Relaxed structures: Pnma GeS(100) on I-42d AgInS2(110)

6 cells of GeS(100) on 2 of AgInS2(110), with [010] along [1-11]; the film is strained by +2.0% and −4.0% in the plane and +0.9% along its normal. The learned potential PET-MAD placed the film on the substrate, for up to three pairs of terminations. DFT then relaxed up to 6 Å on each side of the interface, with the rest of the substrate held and the rest of the film rigid, and the same atoms of each slab alone.

The interface (22 Ag, 60 Ge, 22 In and 104 S atoms), relaxed in r2SCAN+rVV10:
208
Lattice="6.9847 0 0 2.9049 13.3603 0 0 0 61.44" pbc="T T F"
S 2.33 0.765 6.684
S 7.275 7.445 6.684
S 4.901 4.124 7.197
S 2.861 10.804 7.197
Ag 2.694 2.942 7.733
In 5.379 6.461 7.695
Ag 7.639 9.622 7.733
In 3.339 13.141 7.695
Ag 3.2 0.148 8.959
Ag 8.145 6.828 8.959
S 5.764 0.765 9.21
In 5.97 3.222 9.215
S 3.724 7.445 9.21
In 3.93 9.902 9.215
S 1.252 4.226 9.325
S 6.197 10.906 9.325
S 4.822 4.103 11.246
S 2.782 10.783 11.246
S 2.403 0.873 11.307
In 2.472 3.355 11.294
Ag 4.97 6.637 11.313
S 7.348 7.553 11.307
In 7.417 10.035 11.294
Ag 2.93 13.317 11.313
S 1.37 4.209 13.327
S 6.314 10.889 13.327
In 3.492 0 13.37
S 5.831 0.801 13.412
Ag 5.965 3.34 13.37
In 1.452 6.68 13.37
S 3.791 7.481 13.412
Ag 3.925 10.02 13.37
In 0 0 15.448
S 2.339 0.801 15.405
Ag 2.472 3.34 15.448
In 4.945 6.68 15.448
S 7.284 7.481 15.405
Ag 7.417 10.02 15.448
S 4.862 4.209 15.49
S 2.822 10.889 15.49
Ag 3.492 0 17.525
S 5.882 0.869 17.483
In 5.965 3.34 17.525
Ag 1.452 6.68 17.525
S 3.842 7.549 17.483
In 3.925 10.02 17.525
S 1.319 4.141 17.568
S 6.264 10.821 17.568
Ag 0 0 19.603
S 2.39 0.869 19.646
In 2.472 3.34 19.603
S 4.811 4.141 19.561
Ag 4.945 6.68 19.603
S 7.334 7.549 19.646
In 7.417 10.02 19.603
S 2.772 10.821 19.561
S 1.37 4.209 21.639
S 6.314 10.889 21.639
In 3.492 0 21.681
S 5.831 0.801 21.724
Ag 5.965 3.34 21.681
In 1.452 6.68 21.681
S 3.791 7.481 21.724
Ag 3.925 10.02 21.681
S 2.315 0.8 23.71
S 7.252 7.535 23.689
In 2.895 13.306 23.733
Ag 2.44 3.336 23.784
S 4.834 4.229 23.763
In 4.927 6.699 23.774
S 2.826 10.844 23.81
Ag 7.35 10.107 23.881
S 5.791 0.888 25.687
In 6.04 3.345 25.729
S 1.295 4.385 25.822
S 3.846 7.547 25.839
Ag 8.355 7.027 25.917
In 3.965 10.022 25.863
Ag 3.314 0.124 25.962
S 6.271 10.912 26.039
In 2.698 3.062 27.294
Ag 3.223 13.268 27.411
S 4.891 3.971 27.81
Ag 4.917 6.483 27.917
S 2.797 10.847 27.851
S 7.184 7.63 28.019
In 7.444 10.055 28.095
S 2.412 0.886 28.151
Ge 7.58 6.66 30.36
Ge 4.107 6.716 30.515
Ge 4.382 2.115 30.62
Ge 0.743 2.113 30.662
Ge 3.959 10.868 30.689
Ge 7.357 11.176 30.674
S 2.536 3.679 30.795
S 2.336 8.283 30.831
S 9.175 12.559 30.865
S 6.044 3.791 31.018
S 5.831 8.247 30.959
S 5.624 12.636 30.989
S 4.149 6.023 32.834
S 7.479 10.366 32.875
S 0.907 1.471 33.028
S 4.411 1.494 33.02
S 7.704 5.977 33.042
S 3.99 10.348 33.089
Ge 2.443 4.389 33.2
Ge 2.257 8.714 33.226
Ge 5.954 4.444 33.327
Ge 5.764 8.736 33.323
Ge 9.064 13.229 33.297
Ge 5.599 13.259 33.377
Ge 0.741 3.155 35.971
Ge 4.233 3.155 35.971
Ge 4.037 7.608 35.971
Ge 7.53 7.608 35.971
Ge 3.841 12.061 35.971
Ge 7.334 12.061 35.971
S 2.515 1.538 36.262
S 6.007 1.538 36.262
S 2.319 5.992 36.262
S 5.811 5.992 36.262
S 5.615 10.445 36.262
S 9.108 10.445 36.262
S 4.166 3.764 38.346
S 7.658 3.764 38.346
S 3.97 8.218 38.346
S 7.463 8.218 38.346
S 3.774 12.671 38.346
S 7.267 12.671 38.346
Ge 2.591 0.929 38.635
Ge 6.083 0.929 38.635
Ge 2.395 5.382 38.635
Ge 5.887 5.382 38.635
Ge 2.199 9.836 38.635
Ge 5.691 9.836 38.635
Ge 0.782 2.02 41.272
Ge 4.274 2.02 41.272
Ge 4.078 6.473 41.272
Ge 7.571 6.473 41.272
Ge 3.883 10.926 41.272
Ge 7.375 10.926 41.272
S 2.501 3.634 41.569
S 5.993 3.634 41.569
S 2.305 8.088 41.569
S 5.797 8.088 41.569
S 5.601 12.541 41.569
S 9.094 12.541 41.569
S 0.855 1.409 43.64
S 4.347 1.409 43.64
S 4.152 5.863 43.64
S 7.644 5.863 43.64
S 3.956 10.316 43.64
S 7.448 10.316 43.64
Ge 2.429 4.245 43.937
Ge 5.921 4.245 43.937
Ge 2.233 8.699 43.937
Ge 5.726 8.699 43.937
Ge 5.53 13.152 43.937
Ge 9.022 13.152 43.937
Ge 0.741 3.155 46.582
Ge 4.233 3.155 46.582
Ge 4.037 7.608 46.582
Ge 7.53 7.608 46.582
Ge 3.841 12.061 46.582
Ge 7.334 12.061 46.582
S 2.515 1.538 46.872
S 6.007 1.538 46.872
S 2.319 5.992 46.872
S 5.811 5.992 46.872
S 5.615 10.445 46.872
S 9.108 10.445 46.872
S 4.166 3.764 48.957
S 7.658 3.764 48.957
S 3.97 8.218 48.957
S 7.463 8.218 48.957
S 3.774 12.671 48.957
S 7.267 12.671 48.957
Ge 2.591 0.929 49.246
Ge 6.083 0.929 49.246
Ge 2.395 5.382 49.246
Ge 5.887 5.382 49.246
Ge 2.199 9.836 49.246
Ge 5.691 9.836 49.246
Ge 0.829 1.96 51.999
Ge 4.321 1.96 51.999
Ge 4.126 6.414 51.999
Ge 7.618 6.414 51.999
Ge 3.93 10.867 51.999
Ge 7.422 10.867 51.999
S 2.549 3.571 52.315
S 6.042 3.571 52.315
S 2.354 8.024 52.315
S 5.846 8.024 52.315
S 5.65 12.478 52.315
S 9.142 12.478 52.315
S 0.905 1.332 54.335
S 4.398 1.332 54.335
S 4.202 5.785 54.335
S 7.694 5.785 54.335
S 4.006 10.239 54.335
S 7.498 10.239 54.335
Ge 2.474 4.175 54.666
Ge 5.966 4.175 54.666
Ge 2.278 8.628 54.666
Ge 5.77 8.628 54.666
Ge 5.575 13.082 54.666
Ge 9.067 13.082 54.666

The strained slab of Pnma GeS(100) alone (60 Ge and 60 S atoms), relaxed in r2SCAN+rVV10:
120
Lattice="6.9847 0 0 2.9049 13.3603 0 0 0 38.4" pbc="T T F"
Ge 0.831 2.053 7.188
Ge 4.323 2.054 7.187
Ge 4.129 6.506 7.187
Ge 7.621 6.506 7.188
Ge 3.932 10.96 7.187
Ge 7.424 10.959 7.187
S 2.56 3.662 7.485
S 6.053 3.662 7.485
S 2.366 8.115 7.485
S 5.858 8.115 7.486
S 5.662 12.568 7.485
S 9.153 12.568 7.485
S 0.908 1.448 9.533
S 4.403 1.448 9.532
S 4.208 5.902 9.533
S 7.699 5.903 9.534
S 4.011 10.354 9.532
S 7.504 10.356 9.533
Ge 2.482 4.289 9.834
Ge 5.975 4.288 9.835
Ge 2.286 8.742 9.834
Ge 5.78 8.742 9.835
Ge 5.582 13.196 9.834
Ge 9.074 13.194 9.835
Ge 0.75 3.232 12.561
Ge 4.242 3.232 12.561
Ge 4.047 7.686 12.561
Ge 7.539 7.686 12.561
Ge 3.851 12.139 12.561
Ge 7.343 12.139 12.561
S 2.524 1.616 12.851
S 6.016 1.616 12.851
S 2.328 6.069 12.851
S 5.821 6.069 12.851
S 5.625 10.523 12.851
S 9.117 10.523 12.851
S 4.175 3.842 14.936
S 7.668 3.842 14.936
S 3.98 8.295 14.936
S 7.472 8.295 14.936
S 3.784 12.749 14.936
S 7.276 12.749 14.936
Ge 2.6 1.007 15.224
Ge 6.093 1.007 15.224
Ge 2.404 5.46 15.224
Ge 5.897 5.46 15.224
Ge 2.208 9.913 15.224
Ge 5.701 9.913 15.224
Ge 0.791 2.097 17.861
Ge 4.284 2.097 17.861
Ge 4.088 6.551 17.861
Ge 7.58 6.551 17.861
Ge 3.892 11.004 17.861
Ge 7.384 11.004 17.861
S 2.51 3.712 18.158
S 6.002 3.712 18.158
S 2.314 8.165 18.158
S 5.806 8.165 18.158
S 5.611 12.619 18.158
S 9.103 12.619 18.158
S 0.865 1.487 20.229
S 4.357 1.487 20.229
S 4.161 5.94 20.229
S 7.653 5.94 20.229
S 3.965 10.394 20.229
S 7.458 10.394 20.229
Ge 2.439 4.323 20.526
Ge 5.931 4.323 20.526
Ge 2.243 8.776 20.526
Ge 5.735 8.776 20.526
Ge 5.539 13.23 20.526
Ge 9.032 13.23 20.526
Ge 0.75 3.232 23.171
Ge 4.242 3.232 23.171
Ge 4.047 7.686 23.171
Ge 7.539 7.686 23.171
Ge 3.851 12.139 23.171
Ge 7.343 12.139 23.171
S 2.524 1.616 23.462
S 6.016 1.616 23.462
S 2.328 6.069 23.462
S 5.821 6.069 23.462
S 5.625 10.523 23.462
S 9.117 10.523 23.462
S 4.175 3.842 25.546
S 7.668 3.842 25.546
S 3.98 8.295 25.546
S 7.472 8.295 25.546
S 3.784 12.749 25.546
S 7.276 12.749 25.546
Ge 2.6 1.007 25.835
Ge 6.093 1.007 25.835
Ge 2.404 5.46 25.835
Ge 5.897 5.46 25.835
Ge 2.208 9.913 25.835
Ge 5.701 9.913 25.835
Ge 0.839 2.038 28.588
Ge 4.331 2.038 28.588
Ge 4.135 6.492 28.588
Ge 7.627 6.492 28.588
Ge 3.939 10.945 28.588
Ge 7.431 10.945 28.588
S 2.559 3.648 28.904
S 6.051 3.648 28.904
S 2.363 8.102 28.904
S 5.855 8.102 28.904
S 5.66 12.555 28.904
S 9.152 12.555 28.904
S 0.915 1.41 30.924
S 4.407 1.41 30.924
S 4.211 5.863 30.924
S 7.704 5.863 30.924
S 4.016 10.316 30.924
S 7.508 10.316 30.924
Ge 2.483 4.253 31.255
Ge 5.976 4.253 31.255
Ge 2.288 8.706 31.255
Ge 5.78 8.706 31.255
Ge 5.584 13.159 31.255
Ge 9.076 13.159 31.255
